Relaxed structures: BaSrCuAs2

Shear strain was applied to BaSrCuAs2 between [001] and [010]. The strain is the decrease of the right angle between them, in hundredths of a radian. Indices refer to the conventional cell of the ordered crystal (Cmc21). Only the atoms relaxed in the strained cells.

BaSrCuAs2 (Cmc21), relaxed in LDA (VASP):
{"group": "Cmc2_1", "cell": {"a": 4.289, "b": 16.384, "c": 7.457}, "sites": [["As", "4a", 0, 0.1505, 0.3985], ["As", "4a", 0, 0.4419, 0.491], ["Ba", "4a", 0, 0.2128, 0.0041], ["Cu", "4a", 0, 0.413, 0.8326], ["Sr", "4a", 0, 0.031, 0.6968]]}

BaSrCuAs2 (Cmc21), relaxed in BEEF-vdW (VASP) (doubtful: it relaxed to a cell whose proportions differ from the given one's by over 8%):
{"group": "Cmc2_1", "cell": {"a": 4.346, "b": 17.998, "c": 7.704}, "sites": [["As", "4a", 0, 0.1506, 0.4206], ["As", "4a", 0, 0.4263, 0.4902], ["Ba", "4a", 0, 0.2132, 0.0172], ["Cu", "4a", 0, 0.3851, 0.7955], ["Sr", "4a", 0, 0.021, 0.6995]]}

BaSrCuAs2 (Cmc21), relaxed in AM05 (SIESTA):
{"group": "Cmc2_1", "cell": {"a": 4.384, "b": 16.571, "c": 7.625}, "sites": [["As", "4a", 0, 0.151, 0.0979], ["As", "4a", 0, 0.4398, 0.0153], ["Ba", "4a", 0, 0.2133, 0.4877], ["Cu", "4a", 0, 0.4115, 0.6683], ["Sr", "4a", 0, 0.0284, 0.8077]]}

BaSrCuAs2 (Cmc21), +1.5% shear strain between [001] and [010], relaxed in PBEsol (our DFT code):
{"group": "Cm", "cell": {"a": 16.529, "b": 4.33, "c": 7.544, "beta": 90.86}, "sites": [["As", "2a", 0.0583, 0.5, 0.9913], ["As", "2a", 0.1501, 0, 0.4], ["As", "2a", 0.3493, 0.5, 0.8977], ["As", "2a", 0.4411, 0, 0.4889], ["Ba", "2a", 0.2136, 0, 0.008], ["Ba", "2a", 0.2875, 0.5, 0.5048], ["Cu", "2a", 0.0877, 0.5, 0.3329], ["Cu", "2a", 0.4123, 0, 0.831], ["Sr", "2a", 0.0304, 0, 0.6958], ["Sr", "2a", 0.4697, 0.5, 0.1957]]}

BaSrCuAs2 (Cmc21), +1.5% shear strain between [001] and [010], relaxed in BEEF-vdW (VASP) (doubtful: it relaxed to a cell whose proportions differ from the given one's by over 8%):
{"group": "Cm", "cell": {"a": 17.995, "b": 4.347, "c": 7.704, "beta": 90.86}, "sites": [["As", "2a", 0.0733, 0.5, 0.9904], ["As", "2a", 0.1502, 0, 0.4211], ["As", "2a", 0.3491, 0.5, 0.9202], ["As", "2a", 0.4257, 0, 0.4899], ["Ba", "2a", 0.2137, 0, 0.0178], ["Ba", "2a", 0.2871, 0.5, 0.5166], ["Cu", "2a", 0.1153, 0.5, 0.2953], ["Cu", "2a", 0.3855, 0, 0.7956], ["Sr", "2a", 0.021, 0, 0.6991], ["Sr", "2a", 0.479, 0.5, 0.2]]}

BaSrCuAs2 (Cmc21), +1.5% shear strain between [001] and [010], relaxed in r2SCAN (our DFT code) (doubtful: it relaxed to a cell whose proportions differ from the given one's by over 8%):
{"group": "Cm", "cell": {"a": 17.892, "b": 4.276, "c": 7.638, "beta": 90.86}, "sites": [["As", "2a", 0.0737, 0.5, 0.9953], ["As", "2a", 0.1485, 0, 0.4162], ["As", "2a", 0.3509, 0.5, 0.9152], ["As", "2a", 0.4254, 0, 0.4946], ["Ba", "2a", 0.2149, 0, 0.0163], ["Ba", "2a", 0.2861, 0.5, 0.5149], ["Cu", "2a", 0.1151, 0.5, 0.2947], ["Cu", "2a", 0.3855, 0, 0.7946], ["Sr", "2a", 0.0218, 0, 0.7017], ["Sr", "2a", 0.4782, 0.5, 0.2026]]}

BaSrCuAs2 (Cmc21), +1.5% shear strain between [001] and [010], relaxed in HSE06 (our DFT code) (doubtful: this method may have relaxed the cell to another structure than the given one):
{"group": "Cm", "cell": {"a": 17.687, "b": 4.346, "c": 7.595, "beta": 90.86}, "sites": [["As", "2a", 0.0707, 0.5, 0.9959], ["As", "2a", 0.1498, 0, 0.4127], ["As", "2a", 0.3495, 0.5, 0.9124], ["As", "2a", 0.4283, 0, 0.4945], ["Ba", "2a", 0.2128, 0, 0.0111], ["Ba", "2a", 0.2885, 0.5, 0.5097], ["Cu", "2a", 0.1119, 0.5, 0.3053], ["Cu", "2a", 0.3887, 0, 0.8047], ["Sr", "2a", 0.0222, 0, 0.6995], ["Sr", "2a", 0.4775, 0.5, 0.2003]]}

BaSrCuAs2 (Cmc21), +1.5% shear strain between [001] and [010], relaxed in AM05 (SIESTA):
{"group": "Cm", "cell": {"a": 16.57, "b": 4.383, "c": 7.627, "beta": 90.86}, "sites": [["As", "2a", 0.0599, 0.5, 0.986], ["As", "2a", 0.1507, 0, 0.4032], ["As", "2a", 0.3486, 0.5, 0.9008], ["As", "2a", 0.4396, 0, 0.4835], ["Ba", "2a", 0.2139, 0, 0.0141], ["Ba", "2a", 0.2872, 0.5, 0.5107], ["Cu", "2a", 0.0884, 0.5, 0.3324], ["Cu", "2a", 0.4114, 0, 0.8306], ["Sr", "2a", 0.0286, 0, 0.6924], ["Sr", "2a", 0.4716, 0.5, 0.1923]]}

BaSrCuAs2 (Cmc21), +3% shear strain between [001] and [010], relaxed in PBEsol (our DFT code):
{"group": "Cm", "cell": {"a": 16.531, "b": 4.33, "c": 7.544, "beta": 91.72}, "sites": [["As", "2a", 0.0581, 0.5, 0.9926], ["As", "2a", 0.1498, 0, 0.4013], ["As", "2a", 0.3489, 0.5, 0.8965], ["As", "2a", 0.4408, 0, 0.4876], ["Ba", "2a", 0.2142, 0, 0.0094], ["Ba", "2a", 0.2881, 0.5, 0.503], ["Cu", "2a", 0.0877, 0.5, 0.334], ["Cu", "2a", 0.4122, 0, 0.83], ["Sr", "2a", 0.0305, 0, 0.6958], ["Sr", "2a", 0.4698, 0.5, 0.1956]]}

BaSrCuAs2 (Cmc21), +3% shear strain between [001] and [010], relaxed in BEEF-vdW (VASP) (doubtful: it relaxed to a cell whose proportions differ from the given one's by over 8%):
{"group": "Cm", "cell": {"a": 17.997, "b": 4.347, "c": 7.705, "beta": 91.72}, "sites": [["As", "2a", 0.0727, 0.5, 0.9908], ["As", "2a", 0.15, 0, 0.4215], ["As", "2a", 0.3487, 0.5, 0.9196], ["As", "2a", 0.4253, 0, 0.4896], ["Ba", "2a", 0.2142, 0, 0.0183], ["Ba", "2a", 0.2876, 0.5, 0.5158], ["Cu", "2a", 0.1155, 0.5, 0.2955], ["Cu", "2a", 0.3861, 0, 0.796], ["Sr", "2a", 0.021, 0, 0.6986], ["Sr", "2a", 0.479, 0.5, 0.2004]]}

BaSrCuAs2 (Cmc21), +3% shear strain between [001] and [010], relaxed in r2SCAN (our DFT code) (doubtful: it relaxed to a cell whose proportions differ from the given one's by over 8%):
{"group": "Cm", "cell": {"a": 17.893, "b": 4.276, "c": 7.639, "beta": 91.72}, "sites": [["As", "2a", 0.0731, 0.5, 0.9955], ["As", "2a", 0.1483, 0, 0.4166], ["As", "2a", 0.3505, 0.5, 0.9148], ["As", "2a", 0.425, 0, 0.4943], ["Ba", "2a", 0.2154, 0, 0.0169], ["Ba", "2a", 0.2866, 0.5, 0.5141], ["Cu", "2a", 0.1154, 0.5, 0.2948], ["Cu", "2a", 0.386, 0, 0.7948], ["Sr", "2a", 0.0218, 0, 0.7012], ["Sr", "2a", 0.4781, 0.5, 0.203]]}

BaSrCuAs2 (Cmc21), +3% shear strain between [001] and [010], relaxed in HSE06 (our DFT code) (doubtful: this method may have relaxed the cell to another structure than the given one):
{"group": "Cm", "cell": {"a": 17.688, "b": 4.346, "c": 7.596, "beta": 91.72}, "sites": [["As", "2a", 0.0701, 0.5, 0.9964], ["As", "2a", 0.1496, 0, 0.4128], ["As", "2a", 0.3491, 0.5, 0.9122], ["As", "2a", 0.4279, 0, 0.494], ["Ba", "2a", 0.2134, 0, 0.0115], ["Ba", "2a", 0.2892, 0.5, 0.5089], ["Cu", "2a", 0.1121, 0.5, 0.3056], ["Cu", "2a", 0.3892, 0, 0.8048], ["Sr", "2a", 0.0222, 0, 0.6991], ["Sr", "2a", 0.4773, 0.5, 0.2007]]}

BaSrCuAs2 (Cmc21), +3% shear strain between [001] and [010], relaxed in AM05 (SIESTA):
{"group": "Cm", "cell": {"a": 16.572, "b": 4.383, "c": 7.628, "beta": 91.72}, "sites": [["As", "2a", 0.0598, 0.5, 0.9872], ["As", "2a", 0.1504, 0, 0.4044], ["As", "2a", 0.3482, 0.5, 0.8996], ["As", "2a", 0.4394, 0, 0.482], ["Ba", "2a", 0.2145, 0, 0.0158], ["Ba", "2a", 0.2877, 0.5, 0.509], ["Cu", "2a", 0.0884, 0.5, 0.3332], ["Cu", "2a", 0.4113, 0, 0.8302], ["Sr", "2a", 0.0286, 0, 0.6924], ["Sr", "2a", 0.4717, 0.5, 0.1921]]}

BaSrCuAs2 (Cmc21), +4.5% shear strain between [001] and [010], relaxed in PBEsol (our DFT code):
{"group": "Cm", "cell": {"a": 16.533, "b": 4.33, "c": 7.545, "beta": 92.58}, "sites": [["As", "2a", 0.058, 0.5, 0.9938], ["As", "2a", 0.1496, 0, 0.4026], ["As", "2a", 0.3484, 0.5, 0.8954], ["As", "2a", 0.4405, 0, 0.4864], ["Ba", "2a", 0.2149, 0, 0.011], ["Ba", "2a", 0.2885, 0.5, 0.5012], ["Cu", "2a", 0.0878, 0.5, 0.3349], ["Cu", "2a", 0.412, 0, 0.8292], ["Sr", "2a", 0.0305, 0, 0.6959], ["Sr", "2a", 0.4699, 0.5, 0.1956]]}

BaSrCuAs2 (Cmc21), +4.5% shear strain between [001] and [010], relaxed in LDA (VASP):
{"group": "Cm", "cell": {"a": 16.391, "b": 4.29, "c": 7.459, "beta": 92.58}, "sites": [["As", "2a", 0.0577, 0.5, 0.9948], ["As", "2a", 0.1496, 0, 0.4026], ["As", "2a", 0.3483, 0.5, 0.8946], ["As", "2a", 0.441, 0, 0.487], ["Ba", "2a", 0.2148, 0, 0.009], ["Ba", "2a", 0.2886, 0.5, 0.4987], ["Cu", "2a", 0.0867, 0.5, 0.3366], ["Cu", "2a", 0.4126, 0, 0.8294], ["Sr", "2a", 0.0312, 0, 0.6972], ["Sr", "2a", 0.4694, 0.5, 0.1962]]}

BaSrCuAs2 (Cmc21), +4.5% shear strain between [001] and [010], relaxed in BEEF-vdW (VASP) (doubtful: it relaxed to a cell whose proportions differ from the given one's by over 8%):
{"group": "Cm", "cell": {"a": 17.999, "b": 4.347, "c": 7.706, "beta": 92.58}, "sites": [["As", "2a", 0.0721, 0.5, 0.991], ["As", "2a", 0.1497, 0, 0.4221], ["As", "2a", 0.3483, 0.5, 0.9191], ["As", "2a", 0.4249, 0, 0.4891], ["Ba", "2a", 0.2146, 0, 0.0188], ["Ba", "2a", 0.288, 0.5, 0.5151], ["Cu", "2a", 0.1157, 0.5, 0.2956], ["Cu", "2a", 0.3866, 0, 0.7963], ["Sr", "2a", 0.0211, 0, 0.6981], ["Sr", "2a", 0.4789, 0.5, 0.2008]]}

BaSrCuAs2 (Cmc21), +4.5% shear strain between [001] and [010], relaxed in r2SCAN (our DFT code) (doubtful: it relaxed to a cell whose proportions differ from the given one's by over 8%):
{"group": "Cm", "cell": {"a": 17.895, "b": 4.276, "c": 7.64, "beta": 92.58}, "sites": [["As", "2a", 0.0725, 0.5, 0.996], ["As", "2a", 0.1481, 0, 0.4173], ["As", "2a", 0.35, 0.5, 0.9143], ["As", "2a", 0.4247, 0, 0.4938], ["Ba", "2a", 0.2158, 0, 0.0174], ["Ba", "2a", 0.2871, 0.5, 0.5131], ["Cu", "2a", 0.1155, 0.5, 0.2952], ["Cu", "2a", 0.3864, 0, 0.795], ["Sr", "2a", 0.0219, 0, 0.7006], ["Sr", "2a", 0.478, 0.5, 0.2033]]}

BaSrCuAs2 (Cmc21), +4.5% shear strain between [001] and [010], relaxed in HSE06 (our DFT code) (doubtful: this method may have relaxed the cell to another structure than the given one):
{"group": "Cm", "cell": {"a": 17.69, "b": 4.346, "c": 7.597, "beta": 92.58}, "sites": [["As", "2a", 0.0696, 0.5, 0.997], ["As", "2a", 0.1493, 0, 0.4131], ["As", "2a", 0.3485, 0.5, 0.9121], ["As", "2a", 0.4275, 0, 0.4934], ["Ba", "2a", 0.2141, 0, 0.012], ["Ba", "2a", 0.2897, 0.5, 0.5079], ["Cu", "2a", 0.1123, 0.5, 0.3061], ["Cu", "2a", 0.3897, 0, 0.8048], ["Sr", "2a", 0.0221, 0, 0.6986], ["Sr", "2a", 0.4771, 0.5, 0.201]]}

BaSrCuAs2 (Cmc21), +4.5% shear strain between [001] and [010], relaxed in AM05 (SIESTA):
{"group": "Cm", "cell": {"a": 16.574, "b": 4.383, "c": 7.629, "beta": 92.58}, "sites": [["As", "2a", 0.0598, 0.5, 0.9887], ["As", "2a", 0.1501, 0, 0.4057], ["As", "2a", 0.3478, 0.5, 0.8983], ["As", "2a", 0.4391, 0, 0.4809], ["Ba", "2a", 0.2151, 0, 0.0174], ["Ba", "2a", 0.2882, 0.5, 0.5071], ["Cu", "2a", 0.0883, 0.5, 0.3344], ["Cu", "2a", 0.4111, 0, 0.829], ["Sr", "2a", 0.0288, 0, 0.6926], ["Sr", "2a", 0.4718, 0.5, 0.192]]}
